Relaxed surfaces of GaInV6 (P4/mmm)

Miller indices refer to the conventional cell with roughly a = 4.4 Å, c = 6.3 Å. A slab's termination, or an adsorbate's site, needn't be the most stable one. Unless it was free, the lattice is the bulk crystal's, which may come from another functional.

A (001) slab (3 Ga, 3 In and 18 V atoms), relaxed in r2SCAN with the first 12 atoms held:
24
Lattice="4.3705 0 0 0 4.3705 0 0 0 31.6105" pbc="T T F"
V 0 0 11.877
In 2.185 2.185 11.877
V 2.185 0 13.507
V 0 2.185 13.507
Ga 0 0 14.99
V 2.185 2.185 14.99
V 2.185 0 16.474
V 0 2.185 16.474
V 0 0 18.104
In 2.185 2.185 18.104
V 2.185 0 19.733
V 0 2.185 19.733
V 2.185 0 7.319
V 0 2.185 7.319
Ga 0 0 8.802
V 2.185 2.185 8.756
V 2.185 0 10.253
V 0 2.185 10.253
Ga 0 0 21.224
V 2.185 2.185 21.168
V 2.185 0 22.718
V 0 2.185 22.718
V 0 0 24.012
In 2.185 2.185 24.473

A (001) slab (3 Ga, 3 In and 18 V atoms, net moment 1.7 μB), relaxed in r2SCAN with the first 12 atoms held:
24
Lattice="4.3705 0 0 0 4.3705 0 0 0 31.6105" pbc="T T F"
V 0 0 11.877
In 2.185 2.185 11.877
V 2.185 0 13.507
V 0 2.185 13.507
Ga 0 0 14.99
V 2.185 2.185 14.99
V 2.185 0 16.474
V 0 2.185 16.474
V 0 0 18.104
In 2.185 2.185 18.104
V 2.185 0 19.733
V 0 2.185 19.733
V 2.185 0 7.316
V 0 2.185 7.316
Ga 0 0 8.8
V 2.185 2.185 8.757
V 2.185 0 10.251
V 0 2.185 10.251
Ga 0 0 21.215
V 2.185 2.185 21.184
V 2.185 0 22.699
V 0 2.185 22.699
V 0 0 24.099
In 2.185 2.185 24.446

A (112) slab (5 Ga, 5 In and 30 V atoms, net moment 7.6 μB), relaxed in r2SCAN:
40
Lattice="6.1808 0 0 0 8.7735 0 0 0 23.4359" pbc="T T F"
In 3.044 2.246 6.969
Ga 3.193 6.548 7.319
V 1.649 8.634 7.337
V 6.161 2.246 7.437
V 1.5 4.525 7.425
V 4.585 8.761 7.397
V 4.686 4.414 7.521
V 6.049 6.579 7.483
V 1.545 6.567 9.437
V 3.058 0.029 9.511
In 0.022 0.06 9.548
V 1.609 2.282 9.501
V 4.574 2.287 9.492
V 3.056 4.431 9.519
V 4.666 6.553 9.509
Ga 0.035 4.398 9.604
V 0.001 2.242 11.718
Ga 3.105 2.242 11.718
V 1.578 4.363 11.679
V 4.629 4.379 11.677
V 0.01 6.629 11.718
In 3.075 6.629 11.718
V 1.578 0.121 11.757
V 4.629 0.105 11.759
Ga 0.035 0.086 13.832
V 3.056 0.053 13.916
V 1.609 2.202 13.935
V 4.574 2.197 13.943
In 0.022 4.424 13.888
V 3.058 4.455 13.925
V 4.666 6.704 13.926
V 1.545 6.691 13.999
V 4.686 0.07 15.915
V 6.161 2.239 15.999
V 4.585 4.497 16.038
V 6.049 6.678 15.953
V 1.5 8.733 16.011
V 1.649 4.623 16.098
Ga 3.193 6.71 16.117
In 3.044 2.238 16.467

A (112) slab (5 Ga, 5 In and 30 V atoms, net moment 4.2 μB), relaxed in r2SCAN:
40
Lattice="6.1808 0 0 0 8.7735 0 0 0 23.4359" pbc="T T F"
In 3.039 2.222 7.015
Ga 3.228 6.545 7.33
V 1.583 8.619 7.335
V 4.639 8.746 7.336
V 6.155 2.242 7.441
V 4.71 4.405 7.442
V 1.494 4.526 7.405
V 6.035 6.558 7.529
V 1.556 6.565 9.429
V 3.075 0.032 9.506
V 1.605 2.285 9.509
V 4.575 2.284 9.495
V 3.071 4.426 9.507
V 4.663 6.559 9.534
In 0.011 0.058 9.556
Ga 0.017 4.403 9.578
Ga 3.108 2.242 11.718
V 6.176 2.242 11.718
V 1.569 4.358 11.667
V 4.626 4.383 11.669
V 0.005 6.629 11.718
In 3.058 6.629 11.718
V 1.569 0.126 11.769
V 4.626 0.101 11.767
Ga 0.017 0.081 13.858
V 3.071 0.058 13.929
V 1.605 2.199 13.927
V 4.575 2.2 13.941
In 0.011 4.426 13.88
V 3.075 4.452 13.93
V 4.663 6.699 13.902
V 1.556 6.692 14.007
V 6.035 6.699 15.907
V 4.71 0.079 15.994
V 6.155 2.242 15.995
V 1.494 8.731 16.031
V 4.639 4.512 16.1
V 1.583 4.639 16.101
Ga 3.228 6.712 16.106
In 3.039 2.262 16.421

A (100) slab (3 Ga, 3 In and 18 V atoms, net moment 0.8 μB), relaxed in r2SCAN with the first 8 atoms held:
24
Lattice="4.3705 0 0 0 6.2267 0 0 0 25.4862" pbc="T T F"
Ga 0 0 11.65
V 2.185 1.484 11.65
V 0 3.113 11.65
V 2.185 4.743 11.65
V 2.185 0 13.836
V 0 1.484 13.836
In 2.185 3.113 13.836
V 0 4.743 13.836
Ga 0 0.062 7.234
V 2.185 1.549 7.267
V 2.185 4.713 7.259
V 0 3.001 7.41
V 0 4.761 9.417
V 2.185 6.213 9.436
V 0 1.48 9.472
In 2.185 3.121 9.487
V 0 3.18 16.041
Ga 0 6.196 15.955
V 2.185 1.546 16.091
V 2.185 4.69 16.1
V 0 1.489 18.019
V 2.185 0.054 18.082
V 0 4.736 18.121
In 2.185 3.103 18.549

A (100) slab (3 Ga, 3 In and 18 V atoms, net moment 0.2 μB), relaxed in r2SCAN with the first 8 atoms held:
24
Lattice="4.3705 0 0 0 6.2267 0 0 0 25.4862" pbc="T T F"
Ga 0 0 11.65
V 2.185 1.484 11.65
V 0 3.113 11.65
V 2.185 4.743 11.65
V 2.185 0 13.836
V 0 1.484 13.836
In 2.185 3.113 13.836
V 0 4.743 13.836
Ga 0 0.05 7.233
V 2.185 1.537 7.276
V 2.185 4.713 7.264
V 0 3.011 7.408
V 0 4.757 9.421
V 2.185 6.213 9.437
V 0 1.479 9.467
In 2.185 3.119 9.488
V 0 3.139 16.047
Ga 0 6.217 15.963
V 2.185 1.538 16.076
V 2.185 4.683 16.095
V 2.185 0.045 18.054
V 0 1.447 18.099
V 0 4.765 18.125
In 2.185 3.094 18.502

A (111) slab (4 Ga, 4 In and 24 V atoms, net moment 3.1 μB), relaxed in r2SCAN with the first 12 atoms held:
32
Lattice="6.1808 0 0 3.0904 6.9514 0 0 0 24.9083" pbc="T T F"
V 1.545 2.188 10.773
V 4.636 2.188 10.773
In 3.09 0.041 11.432
V 6.181 0.041 11.432
V 4.636 4.846 12.092
V 7.726 4.846 12.092
V 3.09 2.83 12.816
Ga 6.181 2.83 12.816
V 1.545 0.814 13.541
V 4.636 0.814 13.541
In 3.09 5.618 14.2
V 6.181 5.618 14.2
V 3.05 5.626 7.429
Ga 6.173 5.675 7.454
V 4.592 3.653 8.112
V 7.713 3.685 8.07
In 6.182 1.43 8.41
V 3.126 1.483 8.781
V 4.58 6.233 9.359
V 7.777 6.254 9.362
Ga 3.072 4.212 10.116
V 6.201 4.211 10.087
V 4.692 3.512 14.918
V 7.669 3.513 14.921
Ga 3.09 1.494 15.46
V 6.182 1.474 15.542
V 4.678 6.421 16.311
V 7.684 6.422 16.311
V 3.094 4.039 16.821
In 6.18 4.262 17.302
V 1.593 1.937 17.5
V 4.588 1.94 17.497

A (113) slab (12 Ga, 12 In and 72 V atoms, net moment 3.7 μB), relaxed in r2SCAN with the first 36 atoms held:
96
Lattice="6.1808 0 0 0 22.3362 0 0 0 24.8981" pbc="T T F"
In 0 7.773 10.726
V 3.09 7.773 10.726
V 0 18.941 10.726
In 3.09 18.941 10.726
V 1.545 9.964 11.217
V 4.636 9.964 11.217
V 1.545 21.132 11.217
V 4.636 21.132 11.217
V 0 0.906 11.588
Ga 3.09 0.906 11.588
Ga 0 12.074 11.588
V 3.09 12.074 11.588
V 1.545 3.016 11.958
V 4.636 3.016 11.958
V 1.545 14.184 11.958
V 4.636 14.184 11.958
V 0 5.207 12.449
In 3.09 5.207 12.449
In 0 16.376 12.449
V 3.09 16.376 12.449
V 1.545 7.399 12.94
V 4.636 7.399 12.94
V 1.545 18.567 12.94
V 4.636 18.567 12.94
V 0 9.509 13.311
Ga 3.09 9.509 13.311
Ga 0 20.677 13.311
V 3.09 20.677 13.311
V 1.545 0.451 13.681
V 4.636 0.451 13.681
V 1.545 11.619 13.681
V 4.636 11.619 13.681
In 0 2.642 14.172
V 3.09 2.642 14.172
V 0 13.81 14.172
In 3.09 13.81 14.172
In 3.065 1.64 7.153
V 6.139 1.787 7.437
V 1.519 3.869 7.829
V 4.652 3.827 7.86
V 1.537 14.837 7.888
V 4.637 14.86 7.922
Ga 0.05 17.016 8.047
Ga 3.129 5.949 8.094
V 6.074 5.913 8.266
V 2.993 16.956 8.289
V 1.491 19.137 8.534
V 1.585 8.094 8.563
V 4.598 8.073 8.56
V 4.687 19.164 8.557
In 3.099 10.415 8.775
In 0.015 21.483 8.79
V 0.04 10.336 9.146
V 3.1 21.507 9.108
V 1.554 1.387 9.488
V 4.607 1.352 9.493
V 1.493 12.582 9.472
V 4.682 12.615 9.486
V 3.07 3.464 9.883
Ga 6.177 3.457 9.924
V 0 14.652 9.91
Ga 3.078 14.652 9.965
V 1.545 5.577 10.206
V 4.642 5.573 10.245
V 4.65 16.756 10.192
V 1.553 16.755 10.252
V 4.643 4.828 14.646
V 1.56 4.827 14.706
V 1.552 16.01 14.653
V 4.636 16.006 14.692
Ga 6.169 6.931 14.933
V 3.09 6.931 14.988
Ga 3.086 18.126 14.974
V 6.161 18.119 15.015
V 1.592 8.968 15.412
V 4.584 9.001 15.426
V 1.516 20.231 15.405
V 4.645 20.196 15.41
V 0.009 0.076 15.79
V 3.131 11.247 15.752
In 3.106 0.1 16.108
In 0.009 11.168 16.123
V 1.596 2.419 16.341
V 1.508 13.51 16.338
V 4.676 13.489 16.335
V 4.581 2.446 16.364
V 6.083 4.627 16.609
V 2.983 15.67 16.633
Ga 0.039 15.634 16.804
Ga 3.141 4.567 16.852
V 1.546 6.723 16.977
V 4.628 6.746 17.01
V 1.562 17.756 17.038
V 4.609 17.714 17.069
V 3.048 19.796 17.461
In 6.155 19.943 17.745

A (110) slab (8 Ga, 8 In and 48 V atoms, net moment 3 μB), relaxed in r2SCAN:
64
Lattice="6.2267 0 0 0 12.3616 0 0 0 26.9216" pbc="T T F"
In 1.709 4.733 7.063
V 1.655 1.92 7.516
V 1.654 7.627 7.496
V 5.145 1.668 7.584
In 3.232 12.173 8.451
V 0.13 12.143 8.796
V 3.268 3.147 8.88
Ga 6.201 3.49 8.95
V 0.056 6.305 8.948
V 3.237 6.33 8.885
Ga 0.048 9.241 8.895
V 3.073 9.205 8.887
V 1.503 1.569 10.097
V 4.824 1.505 10.216
V 1.621 7.688 10.331
V 1.602 10.84 10.299
V 1.699 4.81 10.352
V 4.639 4.869 10.422
V 4.705 7.692 10.361
V 4.786 10.817 10.352
Ga 0.11 0.038 11.776
V 3.158 0.006 11.818
In 3.158 3.039 11.828
V 0.056 3.111 11.84
Ga 0.087 6.244 11.907
V 0.07 9.278 11.9
In 3.157 9.289 11.918
V 3.153 6.227 11.966
V 4.815 1.515 13.349
V 4.843 10.872 13.342
V 1.53 1.536 13.405
V 1.532 4.634 13.405
V 4.78 4.672 13.399
V 1.504 10.864 13.408
V 4.82 7.735 13.474
V 1.524 7.773 13.485
In 3.228 0.008 14.945
Ga 6.221 3.094 14.859
V 3.216 9.313 14.882
V 3.159 3.089 14.953
In 3.125 6.143 15.03
V 0.064 6.206 14.976
Ga 0.009 9.359 15.023
V 0.041 12.356 14.955
V 1.524 1.596 16.427
V 4.805 1.654 16.472
V 1.424 4.476 16.496
V 4.685 7.814 16.474
V 1.643 10.802 16.475
V 1.917 8.188 16.596
V 4.927 4.673 16.657
V 4.476 10.6 16.754
Ga 0.292 6.628 17.834
V 2.908 5.984 17.91
Ga 0.053 12.315 17.919
V 3.299 0.158 17.975
V 6.223 9.34 18.001
V 6.029 2.713 18.138
In 3.135 3.044 18.319
V 2.004 10.603 18.903
V 0.844 4.524 19.002
V 4.659 5.329 19.121
In 3.686 8.278 19.142
V 4.764 10.839 19.424

A (110) slab (8 Ga, 8 In and 48 V atoms, net moment 3.4 μB), relaxed in r2SCAN:
64
Lattice="6.2267 0 0 0 12.3616 0 0 0 26.9216" pbc="T T F"
In 1.638 4.66 7.052
V 4.857 1.865 7.384
V 1.6 1.869 7.486
V 1.6 7.56 7.495
In 3.228 12.191 8.447
V 0.106 0.048 8.799
V 3.113 9.218 8.848
V 3.22 3.113 8.924
V 0.012 6.22 8.943
V 3.161 6.235 8.9
Ga 0.034 9.25 8.877
Ga 6.221 3.323 8.999
V 1.605 1.524 10.246
V 4.787 1.5 10.254
V 1.632 7.678 10.283
V 4.713 7.675 10.328
V 4.801 10.849 10.327
V 1.581 10.854 10.266
V 1.678 4.773 10.355
V 4.678 4.838 10.412
Ga 0.105 0.027 11.808
V 3.178 12.356 11.837
V 0.073 3.099 11.873
In 3.188 3.078 11.883
Ga 0.099 6.256 11.887
V 0.074 9.288 11.868
In 3.163 9.294 11.878
V 3.166 6.226 11.951
V 4.846 10.848 13.346
V 1.548 1.533 13.421
V 4.829 1.517 13.376
V 1.53 4.655 13.419
V 4.814 4.692 13.415
V 1.515 10.843 13.416
V 4.83 7.743 13.452
V 1.541 7.781 13.465
Ga 0.016 3.094 14.874
V 3.227 9.309 14.871
V 3.176 3.095 14.962
V 0.081 6.226 14.976
In 3.139 6.158 15.025
Ga 0.016 9.342 15.032
V 0.051 12.344 14.954
In 3.241 12.356 14.951
V 1.541 1.58 16.445
V 4.809 1.66 16.467
V 1.445 4.482 16.497
V 4.693 7.809 16.494
V 1.643 10.806 16.479
V 1.942 8.203 16.603
V 4.941 4.689 16.658
V 4.455 10.569 16.774
Ga 0.319 6.634 17.825
V 2.922 5.988 17.9
Ga 0.037 12.314 17.913
V 3.334 0.166 17.976
V 0.01 9.336 18.017
V 6.057 2.731 18.113
In 3.157 3.052 18.321
V 2.008 10.63 18.916
V 0.867 4.541 19.014
V 4.673 5.36 19.108
In 3.659 8.293 19.146
V 4.762 10.842 19.431

A (211) slab (12 Ga, 12 In and 72 V atoms), relaxed in r2SCAN with the first 36 atoms held:
96
Lattice="8.7735 0 0 4.4841 14.539 0 0 0 25.7489" pbc="T T F"
In 2.21 5.927 11.01
Ga 6.596 5.927 11.01
In 4.452 13.196 11.01
Ga 8.838 13.196 11.01
V 4.319 1.253 11.498
V 8.809 1.346 11.454
V 6.561 8.522 11.498
V 11.051 8.615 11.454
V 4.387 3.941 11.942
V 8.773 3.941 11.942
V 6.629 11.211 11.942
V 11.016 11.211 11.942
V 8.738 6.537 12.43
V 4.455 6.63 12.386
V 10.98 13.806 12.43
V 6.697 13.899 12.386
Ga 2.177 1.956 12.874
In 6.564 1.956 12.874
Ga 4.419 9.226 12.874
In 8.806 9.226 12.874
V 6.632 4.645 13.319
V 8.874 11.914 13.319
V 2.142 4.552 13.362
V 4.384 11.821 13.362
V 6.596 7.24 13.807
V 10.983 7.24 13.807
V 8.838 14.51 13.807
V 13.225 14.51 13.807
V 4.319 2.566 14.295
V 8.809 2.659 14.251
V 6.561 9.836 14.295
V 11.051 9.929 14.251
In 4.387 5.255 14.739
Ga 8.773 5.255 14.739
In 6.629 12.525 14.739
Ga 11.016 12.525 14.739
In 11.164 13.623 7.149
Ga 4.364 6.429 7.474
V 2.33 0.184 7.692
V 8.716 7.433 7.745
V 6.734 1.765 7.946
V 4.317 8.981 7.919
V 2.174 4.71 8.32
V 4.398 11.797 8.346
V 8.95 11.933 8.347
V 6.569 4.642 8.359
V 8.766 0.082 8.729
V 2.265 7.277 8.708
In 4.187 2.54 8.773
V 6.478 7.165 8.782
In 6.794 9.921 8.798
V 9.005 14.386 8.761
Ga 10.873 9.861 9.04
Ga 8.888 2.764 9.051
V 6.723 12.689 9.429
V 8.718 5.414 9.473
V 4.454 5.149 9.676
V 10.983 12.425 9.657
V 6.564 0.641 10.092
V 2.183 0.692 10.123
V 4.409 7.885 10.093
V 8.791 7.967 10.125
V 6.563 3.287 10.439
V 4.42 10.444 10.51
V 8.851 10.633 10.548
V 2.194 3.257 10.596
V 6.519 0.548 15.201
V 2.176 0.738 15.238
V 4.403 7.925 15.153
V 8.807 7.894 15.31
V 6.578 3.215 15.623
V 4.414 10.489 15.627
V 2.186 3.296 15.656
V 8.806 10.54 15.657
V 2.142 6.032 16.073
V 8.871 13.294 16.092
V 6.651 5.767 16.276
V 4.358 13.032 16.32
Ga 4.496 1.32 16.709
Ga 6.483 8.417 16.698
In 8.576 1.261 16.951
V 4.331 3.904 17.04
V 8.891 4.017 16.967
In 11.183 8.642 16.976
V 6.604 11.1 17.02
V 10.848 11.335 16.988
V 4.422 6.471 17.429
V 8.801 6.539 17.39
V 10.904 13.786 17.402
V 6.682 13.924 17.403
V 2.279 2.2 17.829
V 8.636 9.417 17.803
V 6.653 3.746 18.003
V 4.265 10.999 18.058
Ga 2.232 4.753 18.275
In 8.689 12.098 18.6

A (103) slab (12 Ga, 12 In and 72 V atoms), relaxed in r2SCAN with the first 36 atoms held:
96
Lattice="8.7409 0 0 0 14.5148 0 0 0 25.8093" pbc="T T F"
In 2.185 5.981 11.03
In 6.556 5.981 11.03
Ga 0 13.238 11.03
Ga 4.37 13.238 11.03
V 0 1.334 11.433
V 4.37 1.334 11.433
V 2.185 8.654 11.564
V 6.556 8.654 11.564
V 0 4.007 11.967
V 4.37 4.007 11.967
V 2.185 11.264 11.967
V 6.556 11.264 11.967
V 2.185 13.875 12.37
V 6.556 13.875 12.37
V 0 6.68 12.502
V 4.37 6.68 12.502
In 2.185 2.033 12.905
In 6.556 2.033 12.905
Ga 0 9.29 12.905
Ga 4.37 9.29 12.905
V 0 11.901 13.308
V 4.37 11.901 13.308
V 2.185 4.706 13.439
V 6.556 4.706 13.439
V 0 0.059 13.842
V 4.37 0.059 13.842
V 2.185 7.316 13.842
V 6.556 7.316 13.842
V 2.185 9.927 14.245
V 6.556 9.927 14.245
V 0 2.732 14.377
V 4.37 2.732 14.377
Ga 0 5.342 14.78
Ga 4.37 5.342 14.78
In 2.185 12.6 14.78
In 6.556 12.6 14.78
In 2.187 13.702 7.204
Ga 8.727 6.36 7.391
V 4.376 7.643 7.734
V 2.195 1.87 7.917
V 8.729 8.916 7.853
V 6.513 1.755 7.952
V 2.111 4.586 8.297
V 6.628 4.576 8.311
V 0.04 11.848 8.437
V 4.336 12.053 8.454
V 8.713 0.025 8.742
V 2.074 7.199 8.668
V 6.656 7.217 8.683
V 4.344 0.119 8.796
In 6.377 9.969 8.846
In 2.379 9.892 8.853
Ga 4.373 2.837 9.049
Ga 8.716 2.645 9.076
V 4.378 5.486 9.349
V 8.736 5.175 9.638
V 6.578 12.691 9.608
V 2.177 12.544 9.726
V 2.154 0.669 10.086
V 6.565 0.703 10.14
V 0.002 7.959 10.115
V 4.377 7.996 10.172
V 2.166 3.282 10.46
V 6.559 3.295 10.469
V 0.018 10.558 10.558
V 4.358 10.647 10.663
V 8.728 7.933 15.147
V 2.188 0.771 15.34
V 6.536 0.784 15.349
V 4.389 8.023 15.251
V 0.006 10.584 15.637
V 2.194 3.362 15.669
V 6.524 3.397 15.723
V 4.372 10.621 15.695
V 6.548 6.037 16.083
V 2.208 5.889 16.202
V 4.365 13.406 16.172
V 0.007 13.095 16.46
Ga 4.345 1.421 16.734
Ga 0.003 1.229 16.76
V 8.715 3.947 17.013
In 2.006 8.612 16.963
In 6.75 8.688 16.956
V 4.343 4.04 17.067
V 2.286 11.363 17.126
V 6.444 11.382 17.141
V 8.707 6.527 17.356
V 4.41 6.733 17.373
V 2.258 14.004 17.498
V 6.481 13.995 17.512
V 6.565 2.196 17.892
V 2.143 2.311 17.857
V 4.359 9.665 17.956
V 0.005 10.939 18.075
Ga 4.356 12.22 18.418
In 6.558 4.879 18.605

A (210) slab (6 Ga, 6 In and 36 V atoms, net moment 0.2 μB), relaxed in r2SCAN with the first 16 atoms held:
48
Lattice="6.2267 0 0 0 9.7727 0 0 0 25.3099" pbc="T T F"
Ga 0 1.955 11.189
V 3.113 1.955 11.189
V 1.484 6.841 11.189
V 4.743 6.841 11.189
V 1.484 0 12.166
V 4.743 0 12.166
V 0 4.886 12.166
In 3.113 4.886 12.166
V 1.484 2.932 13.144
V 4.743 2.932 13.144
Ga 0 7.818 13.144
V 3.113 7.818 13.144
V 0 0.977 14.121
In 3.113 0.977 14.121
V 1.484 5.864 14.121
V 4.743 5.864 14.121
V 1.54 5.169 7.411
V 3.172 9.732 7.388
Ga 6.192 9.77 7.441
V 4.701 5.112 7.456
In 3.104 2.88 7.854
V 1.466 7.746 8.234
V 4.765 7.724 8.231
V 6.176 2.997 8.337
V 1.514 1.01 9.228
V 4.696 1.043 9.24
V 3.088 5.853 9.268
Ga 0.01 5.822 9.368
V 1.558 3.835 10.126
V 4.67 3.846 10.149
In 3.118 8.785 10.195
V 6.226 8.777 10.227
V 3.113 3.921 15.11
Ga 6.213 3.91 15.081
V 1.48 8.806 15.146
V 4.748 8.791 15.11
V 0.019 6.821 16.022
V 1.512 2.001 16.092
V 4.711 1.987 16.101
In 3.11 6.795 16.083
V 3.218 9.752 16.954
Ga 6.214 0.09 17.121
V 1.43 4.842 17.073
V 4.778 4.861 17.101
V 6.164 2.833 17.942
V 1.349 7.732 17.923
V 4.842 7.802 17.903
In 3.117 2.847 18.195

A (001) slab (12 Ga, 12 In and 72 V atoms), relaxed in r2SCAN:
96
Lattice="6.1808 0 0 0 12.3616 0 0 0 33.2401" pbc="T T F"
In 0 3.121 7.206
In 3.09 12.331 7.206
V 0 0.115 7.582
V 3.09 2.975 7.582
V 1.545 1.545 8.915
V 4.636 1.545 8.915
V 1.626 4.693 8.881
V 4.555 4.693 8.881
V 1.545 7.726 8.928
V 4.636 7.726 8.928
V 1.465 10.759 8.881
V 4.716 10.759 8.881
Ga 0 0.006 10.389
V 0 3.137 10.403
Ga 3.09 3.085 10.389
Ga 0 6.169 10.402
V 3.09 6.243 10.408
V 0 9.209 10.408
Ga 3.09 9.283 10.402
V 3.09 12.315 10.403
V 1.545 1.545 11.863
V 4.636 1.545 11.863
V 1.55 4.633 11.87
V 4.63 4.633 11.87
V 1.545 7.726 11.888
V 4.636 7.726 11.888
V 1.54 10.819 11.87
V 4.641 10.819 11.87
V 0 0.002 13.504
In 3.09 0.004 13.499
In 0 3.087 13.499
V 3.09 3.088 13.504
V 0 6.182 13.506
In 3.09 6.174 13.512
In 0 9.278 13.512
V 3.09 9.27 13.506
V 1.545 1.545 15.135
V 4.636 1.545 15.135
V 1.543 4.631 15.137
V 4.638 4.631 15.137
V 1.545 7.726 15.137
V 4.636 7.726 15.137
V 1.548 10.821 15.137
V 4.633 10.821 15.137
Ga 0 0 16.621
V 3.09 0 16.62
V 0 3.091 16.62
Ga 3.09 3.09 16.621
Ga 0 6.181 16.619
V 3.09 6.181 16.62
V 0 9.271 16.62
Ga 3.09 9.271 16.619
V 1.545 1.545 18.103
V 4.636 1.545 18.103
V 1.548 4.64 18.103
V 4.633 4.64 18.103
V 1.545 7.726 18.105
V 4.636 7.726 18.105
V 1.543 10.811 18.103
V 4.638 10.811 18.103
V 0 0.001 19.734
In 0 3.097 19.728
V 3.09 3.089 19.734
V 0 6.183 19.737
In 3.09 6.184 19.741
In 0 9.267 19.741
V 3.09 9.269 19.737
In 3.09 12.355 19.728
V 1.545 1.545 21.352
V 4.636 1.545 21.352
V 1.54 4.638 21.37
V 4.641 4.638 21.37
V 1.545 7.726 21.377
V 4.636 7.726 21.377
V 1.55 10.814 21.37
V 4.63 10.814 21.37
V 3.09 0.062 22.832
V 0 3.028 22.832
Ga 3.09 3.102 22.838
V 3.09 6.134 22.837
V 0 9.318 22.837
Ga 0 12.35 22.838
Ga 0 6.186 22.851
Ga 3.09 9.266 22.851
V 1.545 1.545 24.312
V 4.636 1.545 24.312
V 1.545 7.726 24.325
V 4.636 7.726 24.325
V 1.465 4.578 24.359
V 4.716 4.578 24.359
V 1.626 10.874 24.359
V 4.555 10.874 24.359
V 0 6.296 25.658
V 3.09 9.156 25.658
In 3.09 6.15 26.034
In 0 9.302 26.034
